Relaxed crystal structures

NaCaBe4As4 (Cmmm), relaxed in r2SCAN+rVV10:
{"group": "Cmmm", "cell": {"a": 5.105, "b": 13.11, "c": 5.117}, "sites": [["Na", "2a", 0, 0, 0], ["Ca", "2c", 0.5, 0, 0.5], ["Be", "8m", 0.25, 0.25, 0.2466], ["As", "4i", 0, 0.3583, 0], ["As", "4j", 0, 0.1432, 0.5]]}

CaAs (P63/mmc), relaxed in r2SCAN+rVV10:
{"group": "P6_3/mmc", "cell": {"a": 4.557, "c": 5.727}, "sites": [["As", "2a", 0, 0, 0], ["Ca", "2c", "1/3", "2/3", 0.25]]}

CaAs (P-62m), relaxed in PBEsol:
{"group": "P-62m", "cell": {"a": 7.809, "c": 5.797}, "sites": [["Ca", "3f", 0.3181, 0, 0], ["Ca", "3g", 0.6519, 0, 0.5], ["As", "2e", 0, 0, 0.2832], ["As", "4h", "1/3", "2/3", 0.222]]}

NaCa2As3 (Cmcm), relaxed in r2SCAN+rVV10:
{"group": "Cmcm", "cell": {"a": 13.908, "b": 8.019, "c": 5.497}, "sites": [["Na", "4c", 0, 0.3448, 0.25], ["Ca", "8g", 0.1618, 0.8275, 0.25], ["As", "4a", 0, 0, 0], ["As", "8e", 0.3272, 0, 0]]}

CaBeAs2 (P4/nmm), relaxed in r2SCAN+rVV10:
{"group": "P4/nmm", "origin": 2, "cell": {"a": 3.82, "c": 10.312}, "sites": [["As", "2a", 0.75, 0.25, 0], ["Be", "2b", 0.75, 0.25, 0.5], ["Ca", "2c", 0.25, 0.25, 0.2266], ["As", "2c", 0.25, 0.25, 0.6308]]}

CaAs2 (I4/mmm), relaxed in r2SCAN+rVV10:
{"group": "I4/mmm", "cell": {"a": 3.953, "c": 9.174}, "sites": [["Ca", "2a", 0, 0, 0], ["As", "4d", 0, 0.5, 0.25]]}

NaCaBe2As4 (P4mm), relaxed in r2SCAN+rVV10:
{"group": "P4mm", "cell": {"a": 3.743, "c": 10.776}, "sites": [["As", "2c", 0.5, 0, 0], ["Ca", "1a", 0, 0, 0.2324], ["As", "1b", 0.5, 0.5, 0.3608], ["Be", "2c", 0.5, 0, 0.4934], ["As", "1a", 0, 0, 0.6153], ["Na", "1b", 0.5, 0.5, 0.7604]]}

NaBe2As2 (I4/mmm), relaxed in r2SCAN+rVV10:
{"group": "I4/mmm", "cell": {"a": 3.513, "c": 13.898}, "sites": [["Na", "2a", 0, 0, 0], ["Be", "4d", 0, 0.5, 0.25], ["As", "4e", 0, 0, 0.3557]]}

BeAs (P4/nmm), relaxed in r2SCAN+rVV10:
{"group": "P4/nmm", "origin": 2, "cell": {"a": 3.227, "c": 6.539}, "sites": [["Be", "2a", 0.75, 0.25, 0], ["As", "2c", 0.25, 0.25, 0.2529]]}

NaBe4As4 (Cmmm), relaxed in r2SCAN+rVV10:
{"group": "Cmmm", "cell": {"a": 4.73, "b": 14.746, "c": 4.754}, "sites": [["Na", "2a", 0, 0, 0], ["Be", "8m", 0.25, 0.25, 0.2515], ["As", "4i", 0, 0.3554, 0], ["As", "4j", 0, 0.1439, 0.5]]}

NaBeAs2 (P4/nmm), relaxed in r2SCAN+rVV10:
{"group": "P4/nmm", "origin": 2, "cell": {"a": 3.646, "c": 11.33}, "sites": [["As", "2a", 0.75, 0.25, 0], ["Be", "2b", 0.75, 0.25, 0.5], ["Na", "2c", 0.25, 0.25, 0.2344], ["As", "2c", 0.25, 0.25, 0.6253]]}

NaBe2As2 (I4/mmm), relaxed in PBEsol:
{"group": "I4/mmm", "cell": {"a": 3.491, "c": 13.958}, "sites": [["Na", "2a", 0, 0, 0], ["Be", "4d", 0, 0.5, 0.25], ["As", "4e", 0, 0, 0.3558]]}

NaBe2As2 (P-3m1), relaxed in r2SCAN+rVV10:
{"group": "P-3m1", "cell": {"a": 3.669, "c": 7.346}, "sites": [["Na", "1a", 0, 0, 0], ["As", "2d", "1/3", "2/3", 0.2862], ["Be", "2d", "1/3", "2/3", 0.5878]]}

NaBe2As2 (Pnma), relaxed in r2SCAN+rVV10:
{"group": "Pnma", "cell": {"a": 9.123, "b": 3.616, "c": 10.045}, "sites": [["Na", "4c", 0.2496, 0.25, 0.3131], ["Be", "4c", 0.0309, 0.25, 0.6249], ["Be", "4c", 0.0967, 0.25, 0.0384], ["As", "4c", 0.4757, 0.25, 0.6582], ["As", "4c", 0.3511, 0.25, 0.0361]]}
